Relaxed structures from a DFT study of Cu substituting for Ru at the Σ3 (111)[1-10] symmetric tilt grain boundary in CsCl-type RuAl

They can include metastable forms and reference structures, such as a clean host or a free molecule. Learned potentials proposed many of the starting structures, and made any amorphous part.

A bicrystal and its third vector (Al56CuRu55), relaxed in r2SCAN:
112
Lattice="8.4373 0 0 4.2186 7.3069 -0.0001 0 -0.0004 24.9535" pbc="T T T"
Al 4.218 1.217 0
Al 8.438 1.217 0
Al 6.328 4.872 0
Ru 2.109 0 1.158
Ru 4.216 3.655 1.162
Ru 8.44 3.655 1.162
Ru 10.547 7.303 1.162
Al 2.109 2.43 1.956
Al 6.328 2.435 1.96
Al 4.223 6.091 1.956
Al 8.433 6.091 1.956
Ru 4.221 1.219 2.608
Ru 8.435 1.219 2.608
Ru 6.328 4.868 2.608
Ru 10.546 4.871 2.597
Al 2.11 0 3.755
Al 6.328 0.001 3.754
Al 4.22 3.653 3.754
Al 8.436 3.652 3.754
Ru 2.109 2.435 4.484
Ru 6.328 2.436 4.49
Ru 4.22 6.09 4.484
Ru 8.437 6.089 4.484
Al 4.219 1.218 5.363
Al 8.437 1.218 5.364
Al 6.328 4.871 5.364
Al 10.547 4.871 5.354
Ru 2.109 0 6.249
Ru 4.215 3.656 6.238
Ru 8.441 3.656 6.238
Ru 10.546 7.303 6.238
Al 2.109 2.431 7.115
Al 6.328 2.436 7.119
Al 4.223 6.092 7.115
Al 8.433 6.092 7.115
Ru 4.213 1.215 7.993
Ru 8.443 1.215 7.994
Ru 6.328 4.878 7.994
Ru 10.547 4.872 7.981
Al 6.328 0.007 8.724
Al 4.224 3.651 8.724
Al 8.432 3.651 8.725
Al 2.109 0 8.761
Ru 2.11 2.438 9.869
Ru 6.328 2.436 9.86
Ru 4.217 6.088 9.869
Ru 8.439 6.089 9.869
Al 4.225 1.222 10.506
Al 8.432 1.222 10.506
Al 6.329 4.865 10.506
Al 10.546 4.872 10.52
Cu 2.109 0.001 11.223
Ru 6.329 0.004 11.325
Ru 4.222 3.653 11.326
Ru 8.435 3.652 11.326
Al 2.109 2.328 12.471
Al 6.327 2.436 12.48
Al 4.313 6.144 12.471
Al 8.344 6.143 12.47
Ru 4.213 3.656 13.63
Ru 8.441 3.656 13.631
Ru 10.546 7.301 13.629
Ru 2.11 0 13.683
Al 4.225 1.221 14.429
Al 8.431 1.221 14.428
Al 6.327 4.864 14.428
Al 10.546 4.871 14.432
Ru 2.109 2.447 15.089
Ru 6.328 2.436 15.093
Ru 4.208 6.083 15.089
Ru 8.447 6.083 15.09
Al 2.109 -0.001 16.216
Al 6.328 0 16.227
Al 4.219 3.653 16.227
Al 8.437 3.653 16.227
Ru 4.219 1.217 16.962
Ru 8.437 1.218 16.962
Ru 6.328 4.87 16.962
Ru 10.546 4.871 16.968
Al 2.109 2.434 17.834
Al 6.328 2.435 17.835
Al 4.22 6.089 17.834
Al 8.436 6.089 17.834
Ru 2.109 -0.001 18.711
Ru 6.328 -0.001 18.714
Ru 4.218 3.653 18.714
Ru 8.437 3.653 18.714
Al 4.218 1.217 19.592
Al 8.438 1.217 19.592
Al 6.328 4.871 19.592
Al 10.546 4.871 19.592
Ru 2.109 2.435 20.467
Ru 6.328 2.435 20.467
Ru 4.218 6.088 20.467
Ru 8.437 6.088 20.467
Al 2.109 -0.001 21.199
Al 4.218 3.652 21.202
Al 8.437 3.653 21.202
Al 10.546 7.306 21.202
Ru 4.219 1.217 22.344
Ru 8.437 1.217 22.343
Ru 6.328 4.87 22.344
Ru 10.547 4.87 22.345
Al 2.109 2.434 22.996
Al 6.328 2.435 22.995
Al 4.219 6.088 22.996
Al 8.437 6.088 22.996
Ru 6.328 -0.001 23.795
Ru 4.219 3.652 23.795
Ru 8.437 3.652 23.795
Ru 6.328 7.306 23.791
Al 10.547 4.871 24.946

A bicrystal and its third vector (Al28CuRu27), relaxed in r2SCAN:
56
Lattice="4.2186 0 0 0 7.3069 -0.0112 -0.0002 -0.0382 24.9354" pbc="T T T"
Al 0 1.221 0.001
Al 2.11 4.877 -0.005
Ru 2.11 0.003 1.158
Ru 0 3.659 1.163
Al 2.109 2.436 1.957
Al 0 6.096 1.953
Ru 0 1.222 2.61
Ru 2.11 4.873 2.602
Al 2.11 0.004 3.754
Al 0.001 3.655 3.753
Ru 2.11 2.437 4.486
Ru 0 6.092 4.482
Al 0.001 1.222 5.36
Al 2.11 4.874 5.357
Ru 2.11 0 6.244
Ru 0.001 3.661 6.235
Al 2.11 2.438 7.112
Al 0.001 6.096 7.112
Ru 0.001 1.219 7.988
Ru 2.11 4.882 7.986
Al 0.001 3.652 8.72
Al 2.11 0.01 8.752
Ru 2.11 2.437 9.858
Ru 0.001 6.093 9.857
Al 0.001 1.209 10.481
Al 2.11 4.861 10.514
Cu 2.11 -0.011 11.214
Ru 0.001 3.623 11.327
Al 0 6.148 12.45
Al 2.11 2.291 12.472
Ru 0 3.593 13.617
Ru 2.109 7.231 13.645
Al 0 1.149 14.407
Al 2.109 4.79 14.429
Ru 2.109 2.368 15.09
Ru 0 6.004 15.09
Al 0 3.578 16.214
Al 2.109 7.232 16.177
Ru 0 1.144 16.952
Ru 2.109 4.797 16.96
Al 2.109 2.36 17.819
Al 0 6.015 17.817
Ru 0 3.578 18.7
Ru 2.109 7.232 18.679
Al 0 1.142 19.579
Al 2.109 4.798 19.58
Ru 2.109 2.362 20.45
Ru 0 6.014 20.449
Al 0 3.58 21.189
Al 2.109 7.233 21.17
Ru 0 1.143 22.324
Ru 2.109 4.8 22.323
Al 2.109 2.365 22.979
Al 0 6.015 22.98
Ru 0 3.58 23.78
Ru 2.109 7.235 23.763

A bicrystal and its third vector (Al14CuRu13), relaxed in r2SCAN:
28
Lattice="4.2186 0 0.0001 2.1093 3.6535 0.0001 0.0006 0.0003 24.8996" pbc="T T T"
Ru 2.108 0.003 1.162
Al 2.107 2.439 1.955
Ru 4.217 1.221 2.604
Al 2.107 0.004 3.756
Ru 2.107 2.439 4.481
Al 4.217 1.221 5.363
Ru 2.107 0.003 6.24
Al 2.107 2.439 7.108
Ru 4.217 1.221 7.992
Al 2.107 0.003 8.736
Ru 2.107 2.439 9.861
Al 4.216 1.222 10.48
Cu 2.107 0.004 11.19
Al 2.108 2.44 12.453
Ru 2.109 0.004 13.61
Al 4.218 1.221 14.4
Ru 2.11 2.439 15.09
Al 2.11 0.003 16.142
Ru 4.219 1.221 16.941
Al 2.11 2.439 17.781
Ru 2.11 0.003 18.655
Al 4.219 1.221 19.55
Ru 2.11 2.438 20.411
Al 2.11 0.002 21.149
Ru 4.219 1.22 22.279
Al 2.11 2.438 22.943
Ru 2.11 0.002 23.741
Al 4.218 1.221 24.893
